Relaxed structures from a DFT study of interstitial H in amorphous In-Ga-Zn oxide (In:Ga:Zn = 1:1:2)

They can include metastable forms and reference structures, such as a clean host or a free molecule. Learned potentials proposed many of the starting structures, and made any amorphous part.

A periodic cell (Ga18HIn18O90Zn36, charge +1), relaxed in r2SCAN:
163
Lattice="12.8336 0 0 0 12.8336 0 0 0 12.8336" pbc="T T T"
O 7.815 9.364 0.018
O 2.253 12.586 0.027
O 3.061 7.207 0.069
Zn 4.902 7.945 0.052
O 11.476 5.323 0.17
O 8.117 5.915 0.211
Zn 5.602 12.685 0.382
Zn 11.852 1.655 0.528
O 7.558 12.705 0.624
Zn 8.118 7.649 1.014
Ga 8.332 1.667 1.086
O 3.786 1.995 1.13
O 0.645 7.116 1.201
O 10.137 7.826 1.226
O 12.486 12.703 1.165
Zn 3.059 11.187 1.339
Ga 2.201 1.071 1.381
O 10.141 1.394 1.382
O 0.871 2.374 1.368
O 1.595 10.03 1.36
O 9.911 10.655 1.401
Zn 7.894 10.812 1.361
O 5.561 4.607 1.481
Ga 2.235 6.204 1.46
O 4.845 11.535 1.66
O 5.414 7.789 1.873
In 11.619 6.479 1.959
In 10.763 12.389 2.238
Zn 4.135 3.519 2.251
O 2.562 4.767 2.65
Zn 10.397 9.182 2.599
O 7.85 2.142 2.792
Zn 0.751 3.612 2.832
In 6.308 6.002 2.786
O 2.473 0.036 2.914
O 7.932 7.24 2.899
Zn 1.089 8.776 2.856
O 2.612 7.463 3.027
O 7.069 10.521 3.089
O 12.028 8.401 3.229
O 12.172 4.978 3.262
Ga 4.339 8.134 3.295
Ga 5.345 11.086 3.365
Zn 0.989 11.885 3.571
O 9.195 12.423 3.622
Zn 6.53 2.925 3.888
O 12.064 12.488 3.902
O 4.642 2.744 4.034
O 4.173 9.803 4.007
Zn 3.713 0.87 4.226
O 9.434 9.407 4.312
Ga 8.409 10.929 4.273
In 9.061 1.5 4.435
O 7.063 4.83 4.445
O 4.899 6.648 4.359
O 1.059 10.137 4.397
In 2.927 5.789 4.522
Ga 8.487 7.814 4.524
O 5.234 12.453 4.578
O 0.698 3.271 4.75
Zn 11.97 9.499 4.845
O 9.788 6.527 4.926
Ga 12.577 4.814 5.085
Ga 8.825 4.982 5.204
O 1.062 6.151 5.321
O 9.374 3.291 5.372
Zn 2.717 9.988 5.41
O 7.198 1.546 5.567
Ga 11.702 12.592 5.685
O 7.186 7.902 5.798
O 3.06 1.44 5.936
O 7.704 11.341 5.941
Ga 6.434 12.768 5.944
O 10.18 0.712 6.104
O 11.108 10.858 6.116
Zn 1.259 2.128 6.176
In 4.38 2.941 6.261
O 3.747 4.981 6.252
In 6.114 5.906 6.276
O 12.148 8.233 6.349
O 2.739 8.211 6.377
O 0.357 0.374 6.56
Zn 10.788 6.759 6.614
Ga 1.008 7.491 6.564
O 11.654 4.988 6.659
O 2.832 11.469 6.689
Zn 7.875 2.946 6.849
O 8.155 5.349 6.909
Zn 6.979 9.457 6.857
O 6.106 3.761 7.078
Zn 9.428 11.576 7.071
O 5.125 9.744 7.334
Zn 11.929 9.829 7.554
O 5.677 12.619 7.608
Ga 4.116 8.225 7.681
Ga 4.316 11.364 7.706
Ga 1.395 12.159 7.688
O 1.385 3.38 7.77
Zn 10.403 1.555 7.898
Zn 2.829 4.702 7.961
O 5.33 6.881 7.974
O 8.425 10.064 8.146
Zn 12.494 4.11 8.201
O 0.756 6.963 8.287
O 0.675 10.606 8.266
O 8.979 2.864 8.44
O 3.94 2.986 8.434
O 10.037 6.845 8.457
O 10.237 12.486 8.536
In 8.949 5.027 8.814
H 7.941 10.573 8.833
O 11.771 2.364 8.99
Zn 2.3 2.287 9.144
O 1.679 0.403 9.202
In 5.714 3.561 9.246
O 3.254 8.496 9.297
O 11.426 9.155 9.288
O 4.016 11.63 9.529
O 2.952 5.615 9.649
Ga 2.019 7.184 9.584
In 9.322 8.67 9.566
O 6.718 1.797 9.736
In 11.836 7.077 9.684
O 7.081 5.017 9.84
Zn 6.17 6.798 9.814
In 5.802 12.808 9.806
Zn 12.807 1.079 10.045
O 12.363 5.065 10.012
O 7.312 8.359 10.073
Zn 0.16 10.253 10.095
Ga 10.507 12.106 10.274
Zn 3.599 9.98 10.546
O 7.022 11.294 10.529
In 8.543 2.37 10.58
Zn 11.376 3.501 10.654
O 9.611 4.255 10.734
O 12.292 12.127 10.766
Zn 2.837 0.051 10.912
O 0.801 7.317 10.978
O 9.621 10.619 11.002
O 2.497 2.114 11.09
O 9.535 0.628 11.153
O 10.216 7.517 11.157
Ga 6.739 9.601 11.301
O 1.805 10.234 11.263
O 4.988 3.808 11.358
O 4.795 0.414 11.618
In 3.63 5.448 11.595
O 5.454 6.484 11.645
O 12.457 2.285 11.67
Zn 8.314 12.078 11.743
O 4.989 9.543 11.811
Zn 0.194 5.604 11.939
Zn 4.223 2.228 12.079
Zn 9.801 5.752 12.139
Zn 1.319 3.031 12.316
O 12.305 9.635 12.276
In 6.648 4.668 12.423
O 7.723 2.734 12.54
In 10.302 9.247 12.482
In 1.323 8.571 12.601
In 0.448 11.444 12.641
O 1.905 4.849 12.665

A periodic cell (Ga18HIn18O90Zn36, charge +1), relaxed in HSE06:
163
Lattice="12.8336 0 0 0 12.8336 0 0 0 12.8336" pbc="T T T"
Zn 4.894 7.934 0.047
O 7.821 9.362 0.021
O 2.239 12.595 0.032
O 3.051 7.204 0.056
O 11.479 5.336 0.17
O 8.113 5.908 0.18
Zn 5.613 12.672 0.386
Zn 11.862 1.646 0.525
O 7.564 12.701 0.624
Zn 8.139 7.628 1.005
Ga 8.335 1.663 1.091
O 3.771 2.017 1.123
O 0.648 7.117 1.183
O 10.149 7.83 1.22
O 12.473 12.688 1.159
O 1.599 10.026 1.343
Zn 3.048 11.207 1.336
Ga 2.204 1.08 1.384
O 10.14 1.38 1.364
O 0.87 2.372 1.365
O 9.92 10.657 1.408
Zn 7.904 10.803 1.368
O 5.601 4.596 1.529
Ga 2.238 6.218 1.454
O 4.835 11.545 1.673
In 11.632 6.49 1.943
O 5.391 7.778 1.876
In 10.757 12.394 2.237
Zn 4.135 3.526 2.256
O 2.567 4.786 2.645
Zn 10.392 9.177 2.603
O 7.861 2.128 2.798
Zn 0.74 3.621 2.823
In 6.293 6.028 2.811
Zn 1.09 8.796 2.847
O 2.47 0.055 2.918
O 7.92 7.247 2.896
O 2.604 7.468 3.023
O 7.066 10.538 3.093
O 12.033 8.413 3.22
O 12.175 5.003 3.255
Ga 4.325 8.139 3.295
Ga 5.343 11.088 3.37
Zn 0.983 11.909 3.581
O 9.203 12.421 3.631
Zn 6.547 2.955 3.868
O 12.05 12.485 3.898
O 4.662 2.748 4.032
O 4.176 9.803 4.007
Zn 3.735 0.878 4.231
O 9.415 9.405 4.304
Ga 8.406 10.932 4.274
O 4.883 6.66 4.361
O 1.072 10.153 4.392
In 9.044 1.484 4.453
O 7.057 4.854 4.455
In 2.928 5.798 4.515
Ga 8.48 7.812 4.521
O 5.237 12.442 4.594
O 0.677 3.268 4.735
Zn 12 9.496 4.848
O 9.771 6.528 4.935
Ga 12.583 4.819 5.073
Ga 8.82 4.983 5.205
O 1.075 6.146 5.323
O 9.346 3.287 5.351
Zn 2.72 9.993 5.419
O 7.201 1.524 5.583
Ga 11.698 12.593 5.68
O 7.186 7.891 5.798
O 3.074 1.469 5.93
O 7.707 11.333 5.944
Ga 6.434 12.755 5.959
O 10.185 0.714 6.104
O 11.116 10.857 6.115
Zn 1.263 2.133 6.162
In 4.381 2.966 6.248
O 3.733 4.981 6.237
In 6.133 5.91 6.294
O 12.158 8.227 6.347
O 2.73 8.217 6.391
O 0.368 0.363 6.534
O 11.665 4.989 6.644
Zn 10.787 6.749 6.619
Ga 1.01 7.48 6.567
O 2.834 11.468 6.713
Zn 7.867 2.948 6.842
O 8.16 5.339 6.913
Zn 6.973 9.447 6.861
O 6.099 3.769 7.07
Zn 9.438 11.559 7.073
O 5.119 9.742 7.343
Zn 11.937 9.818 7.554
O 5.683 12.602 7.624
Ga 4.112 8.224 7.683
Ga 4.317 11.36 7.724
Ga 1.388 12.163 7.687
O 1.391 3.378 7.766
Zn 10.386 1.546 7.912
Zn 2.832 4.702 7.96
O 5.329 6.886 7.968
Zn 12.501 4.108 8.194
O 8.431 10.041 8.15
O 0.75 6.966 8.29
O 0.658 10.625 8.276
O 8.957 2.856 8.446
O 3.953 3.009 8.43
O 10.033 6.825 8.471
O 10.232 12.476 8.54
In 8.941 5.011 8.814
H 7.952 10.553 8.831
O 11.769 2.364 8.98
Zn 2.323 2.276 9.123
O 1.671 0.409 9.195
In 5.721 3.553 9.245
O 3.247 8.492 9.294
O 11.415 9.14 9.281
O 4.022 11.634 9.542
O 2.947 5.628 9.65
Ga 2.009 7.189 9.584
In 9.326 8.652 9.571
In 11.831 7.075 9.685
O 6.702 1.793 9.754
O 7.073 5.013 9.805
Zn 6.18 6.793 9.825
In 5.808 12.798 9.818
Zn 12.802 1.081 10.048
O 12.355 5.075 10.01
O 7.326 8.356 10.082
Zn 0.151 10.26 10.102
Ga 10.501 12.105 10.275
Zn 3.599 9.971 10.548
O 7.021 11.294 10.541
In 8.524 2.372 10.587
Zn 11.379 3.5 10.635
O 9.604 4.236 10.722
O 12.281 12.13 10.775
Zn 2.84 0.058 10.915
O 0.792 7.33 10.972
O 9.629 10.619 11.013
O 9.52 0.633 11.128
O 2.507 2.109 11.08
O 10.223 7.527 11.159
Ga 6.752 9.598 11.305
O 1.804 10.233 11.271
O 4.997 3.814 11.37
O 4.805 0.409 11.623
In 3.629 5.443 11.581
O 12.458 2.292 11.667
O 5.447 6.463 11.654
Zn 8.324 12.078 11.745
O 5.002 9.526 11.8
Zn 0.199 5.615 11.938
Zn 4.227 2.223 12.072
Zn 9.805 5.738 12.128
Zn 1.327 3.025 12.309
O 12.305 9.643 12.275
O 7.722 2.734 12.55
In 6.634 4.656 12.465
In 10.311 9.251 12.482
O 1.913 4.848 12.647
In 1.318 8.575 12.594
In 0.447 11.441 12.645

A periodic cell (Ga18HIn18O90Zn36, charge -1), relaxed in r2SCAN:
163
Lattice="12.8336 0 0 0 12.8336 0 0 0 12.8336" pbc="T T T"
Zn 5.77 12.3 0.035
O 3.061 7.157 0.06
Zn 4.899 7.859 0.09
O 7.882 9.321 0.131
O 11.476 5.328 0.159
O 8.137 5.898 0.18
Zn 11.862 1.639 0.516
O 7.675 12.712 0.733
Ga 8.349 1.653 1.129
O 3.67 2.093 1.07
Zn 8.161 7.595 1.056
O 12.511 12.674 1.115
O 0.649 7.105 1.175
O 10.166 7.83 1.244
Ga 2.174 1.054 1.334
O 1.668 10.013 1.293
Zn 3.121 11.202 1.286
O 10.177 1.393 1.398
O 0.829 2.357 1.37
O 9.991 10.662 1.41
O 5.554 4.614 1.466
Ga 2.228 6.189 1.457
Zn 7.988 10.827 1.465
O 4.936 11.473 1.551
O 5.445 7.774 1.897
In 11.632 6.485 1.952
Zn 4.135 3.522 2.242
In 10.82 12.401 2.275
O 2.544 4.761 2.648
Zn 10.414 9.184 2.635
O 2.511 0.013 2.848
O 7.919 2.21 2.818
Zn 0.742 3.599 2.828
In 6.292 5.976 2.814
Zn 1.12 8.8 2.797
O 7.971 7.136 2.912
O 2.613 7.462 3
O 12.071 8.4 3.218
O 7.145 10.562 3.179
O 12.171 4.985 3.26
Ga 4.338 8.13 3.293
Ga 5.402 11.098 3.291
Zn 1.012 11.923 3.585
O 9.27 12.417 3.688
Zn 6.552 2.893 3.932
O 12.146 12.664 3.883
O 4.652 2.756 4.014
O 4.212 9.819 3.956
Zn 3.721 0.893 4.161
O 4.847 6.622 4.34
O 9.397 9.384 4.3
O 1.139 10.149 4.318
In 9.121 1.532 4.446
Ga 8.473 10.962 4.438
O 7.017 4.822 4.478
In 2.904 5.769 4.524
Ga 8.445 7.818 4.532
O 5.237 12.492 4.467
O 0.743 3.325 4.75
Zn 12.075 9.486 4.835
O 9.765 6.553 4.967
Ga 12.581 4.843 5.086
Ga 8.778 5.029 5.237
O 1.061 6.186 5.324
O 9.329 3.348 5.386
Zn 2.767 9.988 5.363
O 7.204 1.566 5.523
O 7.048 7.824 5.696
Ga 11.675 12.587 5.673
O 3.028 1.454 5.859
O 11.223 10.838 5.92
Ga 6.381 12.804 5.89
O 10.338 0.927 6.042
O 7.652 11.43 6.02
Zn 1.223 2.11 6.15
In 4.382 2.893 6.276
O 3.764 4.963 6.252
In 6.062 5.877 6.281
O 2.751 8.221 6.364
O 12.147 8.239 6.375
O 0.364 0.373 6.549
Zn 10.789 6.789 6.63
Ga 1.005 7.531 6.58
O 11.66 4.993 6.657
O 2.832 11.428 6.674
Zn 7.886 2.922 6.846
O 8.107 5.384 6.943
Zn 7.028 9.237 6.996
O 6.107 3.722 7.088
O 5.165 9.752 7.297
O 5.454 0 7.467
Zn 11.696 9.937 7.531
Ga 1.381 12.123 7.641
Ga 4.127 8.257 7.666
Ga 4.342 11.383 7.661
Zn 8.778 11.513 7.742
O 1.381 3.365 7.755
O 8.733 9.586 7.765
Zn 10.452 1.52 7.87
Zn 2.821 4.69 7.953
O 5.352 6.921 7.984
Zn 12.493 4.103 8.191
O 0.599 10.585 8.156
O 0.788 6.909 8.278
O 9.006 2.831 8.43
O 3.93 3.001 8.428
O 10.366 12.362 8.425
O 10.076 6.767 8.481
In 8.953 4.994 8.807
H 7.598 12.09 8.835
O 11.801 2.327 8.991
Zn 2.303 2.259 9.117
O 1.735 0.346 9.173
In 5.712 3.548 9.257
O 3.248 8.49 9.277
O 11.452 9.152 9.29
In 9.291 8.675 9.509
O 4.168 11.544 9.504
Ga 2.04 7.159 9.576
O 2.982 5.596 9.65
In 11.842 7.08 9.672
In 6.022 12.706 9.714
O 6.719 1.826 9.783
O 7.081 5.029 9.837
Zn 6.188 6.826 9.84
Zn 0.034 1.056 10.045
O 12.366 5.051 10.01
Zn 0.213 10.225 9.997
O 7.268 8.446 10.12
Ga 10.556 12.077 10.203
Zn 3.644 9.954 10.536
In 8.553 2.355 10.581
Zn 11.392 3.467 10.635
O 9.629 4.229 10.728
O 12.332 12.094 10.722
Zn 2.943 0.042 10.84
O 0.813 7.29 10.963
O 9.614 10.64 10.981
O 9.611 0.624 11.073
O 2.502 2.112 11.054
O 10.187 7.533 11.135
O 1.81 10.196 11.199
O 6.786 11.413 11.292
O 5 3.777 11.37
O 4.82 0.416 11.489
Ga 6.743 9.567 11.473
In 3.636 5.395 11.602
O 12.479 2.262 11.659
O 5.461 6.441 11.653
Zn 0.195 5.576 11.922
O 4.949 9.441 11.856
Zn 8.493 12.104 11.874
Zn 4.267 2.157 12.063
Zn 9.814 5.748 12.103
Zn 1.35 2.999 12.314
O 12.311 9.607 12.308
In 6.666 4.637 12.425
In 10.3 9.241 12.473
O 7.771 2.723 12.56
In 1.337 8.553 12.569
In 0.479 11.416 12.591
O 1.894 4.825 12.659
O 2.277 12.576 12.806

A periodic cell (Ga18HIn18O90Zn36, charge -1), relaxed in HSE06:
163
Lattice="12.8336 0 0 0 12.8336 0 0 0 12.8336" pbc="T T T"
O 3.049 7.155 0.045
Zn 5.778 12.304 0.046
Zn 4.887 7.849 0.083
O 7.888 9.315 0.135
O 11.478 5.341 0.16
O 8.132 5.889 0.157
Zn 11.87 1.633 0.509
O 7.68 12.712 0.735
Zn 8.179 7.576 1.049
Ga 8.352 1.652 1.133
O 3.664 2.105 1.066
O 12.493 12.664 1.102
O 0.653 7.104 1.161
O 10.176 7.832 1.242
Ga 2.179 1.062 1.337
O 1.669 10.012 1.278
Zn 3.112 11.219 1.279
O 10.176 1.386 1.383
O 0.834 2.355 1.365
O 9.997 10.663 1.418
O 5.585 4.608 1.504
Ga 2.232 6.203 1.451
Zn 7.994 10.82 1.47
O 4.928 11.473 1.557
In 11.644 6.495 1.938
O 5.425 7.761 1.895
Zn 4.14 3.525 2.245
In 10.812 12.408 2.266
O 2.552 4.779 2.643
Zn 10.41 9.181 2.64
O 7.929 2.194 2.824
Zn 0.734 3.608 2.817
In 6.281 5.994 2.835
Zn 1.124 8.817 2.79
O 2.509 0.033 2.852
O 7.955 7.144 2.911
O 2.61 7.469 2.994
O 12.076 8.413 3.209
O 7.141 10.58 3.181
O 12.177 5.009 3.252
Ga 4.33 8.134 3.289
Ga 5.399 11.102 3.293
Zn 1.012 11.937 3.589
O 9.28 12.418 3.694
Zn 6.57 2.903 3.935
O 12.134 12.643 3.87
O 4.667 2.762 4.014
O 4.222 9.817 3.958
Zn 3.738 0.902 4.168
O 4.836 6.634 4.338
O 9.377 9.383 4.295
O 1.159 10.159 4.314
Ga 8.471 10.968 4.435
In 9.111 1.519 4.459
O 7.012 4.839 4.485
In 2.911 5.778 4.514
Ga 8.44 7.815 4.529
O 5.241 12.489 4.474
O 0.719 3.314 4.733
Zn 12.109 9.486 4.839
O 9.75 6.552 4.973
Ga 12.589 4.843 5.072
Ga 8.774 5.028 5.234
O 1.08 6.172 5.326
O 9.311 3.346 5.361
Zn 2.775 9.988 5.374
O 7.206 1.56 5.528
O 7.054 7.801 5.704
Ga 11.676 12.585 5.661
O 3.043 1.481 5.86
O 11.242 10.836 5.919
Ga 6.381 12.802 5.896
O 10.358 0.939 6.032
O 7.664 11.446 6.015
Zn 1.228 2.113 6.139
O 3.759 4.972 6.239
In 4.378 2.923 6.266
In 6.078 5.872 6.299
O 2.743 8.222 6.378
O 12.161 8.228 6.369
O 0.381 0.358 6.517
O 11.673 4.994 6.64
Zn 10.791 6.778 6.631
Ga 1.009 7.512 6.583
O 2.837 11.422 6.695
Zn 7.883 2.936 6.838
O 8.114 5.36 6.944
Zn 7.013 9.197 7.019
O 6.098 3.727 7.082
O 5.157 9.745 7.313
Zn 11.719 9.924 7.526
O 5.465 12.815 7.474
Ga 1.379 12.127 7.638
O 1.389 3.366 7.75
Ga 4.12 8.252 7.673
Ga 4.347 11.378 7.676
Zn 8.764 11.499 7.745
O 8.707 9.575 7.793
Zn 10.437 1.515 7.874
Zn 2.824 4.694 7.954
O 5.357 6.929 7.979
Zn 12.502 4.104 8.184
O 0.593 10.603 8.172
O 0.782 6.911 8.282
O 8.988 2.828 8.435
O 3.944 3.025 8.427
O 10.34 12.365 8.435
O 10.072 6.749 8.489
In 8.947 4.983 8.809
H 7.579 12.082 8.867
O 11.802 2.329 8.977
Zn 2.327 2.251 9.098
O 1.728 0.355 9.164
In 5.722 3.54 9.256
O 3.24 8.482 9.278
O 11.445 9.139 9.283
In 9.295 8.662 9.514
O 4.173 11.547 9.514
Ga 2.026 7.162 9.581
O 2.974 5.609 9.653
In 11.833 7.079 9.672
In 6.02 12.7 9.73
O 6.708 1.821 9.796
O 7.075 5.025 9.803
Zn 6.199 6.82 9.855
Zn 0.027 1.057 10.046
O 12.356 5.062 10.007
Zn 0.2 10.233 10.005
O 7.284 8.436 10.138
Ga 10.544 12.083 10.207
Zn 3.643 9.946 10.536
In 8.536 2.356 10.588
Zn 11.394 3.467 10.613
O 9.62 4.211 10.718
O 12.318 12.098 10.728
Zn 2.943 0.051 10.843
O 2.509 2.107 11.044
O 0.8 7.303 10.96
O 9.624 10.643 10.997
O 9.592 0.631 11.061
O 10.191 7.543 11.135
O 1.806 10.195 11.207
O 6.785 11.408 11.302
O 5.008 3.783 11.377
O 4.824 0.413 11.496
Ga 6.754 9.564 11.479
In 3.635 5.39 11.588
O 12.479 2.271 11.653
O 5.455 6.418 11.663
O 4.962 9.423 11.843
Zn 0.198 5.586 11.921
Zn 8.493 12.104 11.874
Zn 4.268 2.157 12.057
Zn 9.815 5.735 12.095
Zn 1.356 2.994 12.305
O 12.309 9.615 12.311
In 6.653 4.626 12.463
In 10.306 9.242 12.476
O 7.766 2.724 12.568
O 1.901 4.824 12.639
In 1.328 8.558 12.565
In 0.475 11.415 12.593
O 2.263 12.582 12.813

A periodic cell (Ga18HIn18O90Zn36, charge +1), relaxed in r2SCAN:
163
Lattice="12.8336 0 0 0 12.8336 0 0 0 12.8336" pbc="T T T"
O 3.043 7.162 0.042
O 11.488 5.403 0.136
O 8.146 5.955 0.131
O 7.657 9.467 0.105
Zn 8.586 11.467 0.139
O 2.379 12.535 0.086
Zn 5.567 0.095 0.584
O 7.48 0.073 0.665
O 12.358 0.031 0.886
Zn 8.28 7.645 0.922
Ga 8.256 1.736 1.121
O 10.203 7.912 1.146
O 4.208 1.773 1.167
O 0.656 7.16 1.178
O 10.094 10.76 1.224
O 1.613 10.034 1.337
Zn 3.171 11.065 1.267
Ga 2.492 1.008 1.425
O 10.062 1.459 1.394
O 5.496 4.769 1.419
Ga 2.201 6.168 1.43
O 1.321 2.374 1.457
Zn 6.423 9.772 1.561
O 4.987 11.34 1.673
O 5.341 8.137 1.833
In 11.647 6.515 1.938
Zn 4.222 3.492 2.205
In 10.847 12.505 2.225
Zn 10.398 9.317 2.493
O 2.645 4.763 2.611
O 7.847 2.257 2.836
Zn 0.828 3.556 2.834
In 6.3 6.07 2.775
O 7.846 7.393 2.796
Zn 1.056 8.788 2.837
O 2.568 7.466 2.999
O 2.645 12.782 2.964
O 12.265 4.987 3.202
O 11.985 8.445 3.185
Ga 4.231 8.205 3.317
O 6.901 10.44 3.315
Ga 5.232 11.172 3.556
Zn 1.105 11.884 3.639
O 9.251 12.454 3.588
O 12.17 12.521 3.86
O 4.63 2.801 4.045
Zn 6.532 2.944 3.979
O 4.035 9.863 4.044
O 4.865 6.697 4.249
O 9.426 9.463 4.202
Ga 8.394 10.994 4.224
Zn 3.712 0.944 4.301
In 9.103 1.54 4.413
O 7.042 4.903 4.427
O 1.029 10.122 4.408
In 2.942 5.758 4.482
Ga 8.461 7.887 4.457
O 5.234 12.561 4.689
O 0.75 3.286 4.758
O 9.758 6.583 4.847
Zn 11.912 9.514 4.827
Ga 12.609 4.827 5.034
Ga 8.813 5.039 5.183
O 9.361 3.354 5.347
O 1.095 6.161 5.297
Zn 2.639 10.004 5.486
O 7.233 1.596 5.561
Ga 11.726 12.615 5.649
O 7.104 7.871 5.671
O 7.77 11.414 5.93
O 3.063 1.489 5.998
Ga 6.531 12.809 6.004
O 10.286 0.826 6.054
O 11.146 10.898 6.111
Zn 1.245 2.141 6.213
O 3.791 5.028 6.24
In 4.392 2.976 6.297
In 6.133 5.935 6.261
O 12.151 8.24 6.327
O 2.75 8.222 6.381
O 0.403 0.359 6.543
Zn 10.781 6.774 6.547
Ga 1.015 7.501 6.535
O 11.671 5.01 6.591
O 2.882 11.492 6.717
Zn 7.919 2.974 6.831
O 8.169 5.4 6.9
Zn 7.061 9.376 6.891
O 6.137 3.779 7.077
Zn 9.422 11.359 7.208
O 5.184 9.758 7.288
Zn 11.92 9.827 7.556
O 5.731 12.677 7.648
Ga 4.146 8.265 7.656
Ga 4.403 11.386 7.69
Ga 1.43 12.165 7.699
O 1.414 3.393 7.8
O 8.724 9.649 7.76
Zn 10.354 1.518 7.891
Zn 2.842 4.728 7.947
O 5.35 6.911 7.952
Zn 12.498 4.12 8.128
O 0.69 10.607 8.25
O 0.787 6.986 8.263
O 10.117 6.753 8.418
O 8.965 2.863 8.451
O 3.962 3.025 8.464
O 9.947 12.522 8.649
In 8.972 4.998 8.793
O 11.787 2.351 8.89
O 1.725 0.406 9.218
Zn 2.333 2.31 9.199
In 5.763 3.557 9.24
O 3.297 8.515 9.285
O 11.417 9.175 9.307
In 9.284 8.561 9.367
O 4.109 11.622 9.516
O 2.982 5.643 9.627
In 11.875 7.097 9.643
Ga 2.05 7.211 9.558
O 6.755 1.811 9.8
O 7.105 5.029 9.844
Zn 6.146 6.779 9.775
In 5.87 12.819 9.846
Zn 12.811 1.07 9.97
O 12.395 5.08 9.962
O 7.317 8.311 10.095
Zn 0.152 10.307 10.084
H 8.03 11.231 10.447
Ga 10.398 12.23 10.393
Zn 11.413 3.493 10.534
Zn 3.616 10.008 10.511
O 7.051 11.219 10.512
In 8.566 2.38 10.652
O 9.657 4.258 10.706
O 12.246 12.14 10.705
Zn 2.898 0.029 10.922
O 0.831 7.326 10.953
O 2.544 2.096 11.15
O 10.179 7.537 11.074
O 9.504 10.807 11.233
O 9.874 0.919 11.314
O 4.997 3.805 11.347
Ga 6.711 9.531 11.285
O 1.858 10.308 11.252
O 4.829 0.343 11.631
O 12.502 2.312 11.587
In 3.591 5.38 11.576
O 5.419 6.467 11.602
O 4.976 9.551 11.827
Zn 0.202 5.565 11.875
Zn 4.31 2.184 12.028
Zn 9.83 5.732 12.068
O 12.406 9.677 12.162
In 10.456 9.229 12.335
Zn 1.292 2.925 12.42
In 6.65 4.718 12.381
O 7.722 2.857 12.565
In 1.367 8.587 12.563
In 0.503 11.505 12.629
Zn 11.282 1.41 12.741
O 1.871 4.819 12.66
Zn 4.83 7.876 12.805
